Relaxed crystal structures

Tl2Sr(CO3)2 (R-3m), relaxed in r2SCAN:
{"group": "R-3m", "cell": {"a": 5.57, "c": 19.599}, "sites": [["Tl", "6c", 0, 0, 0.208], ["Sr", "3a", 0, 0, 0], ["C", "6c", 0, 0, 0.4118], ["O", "18h", 0.1335, 0.8665, 0.5881]]}
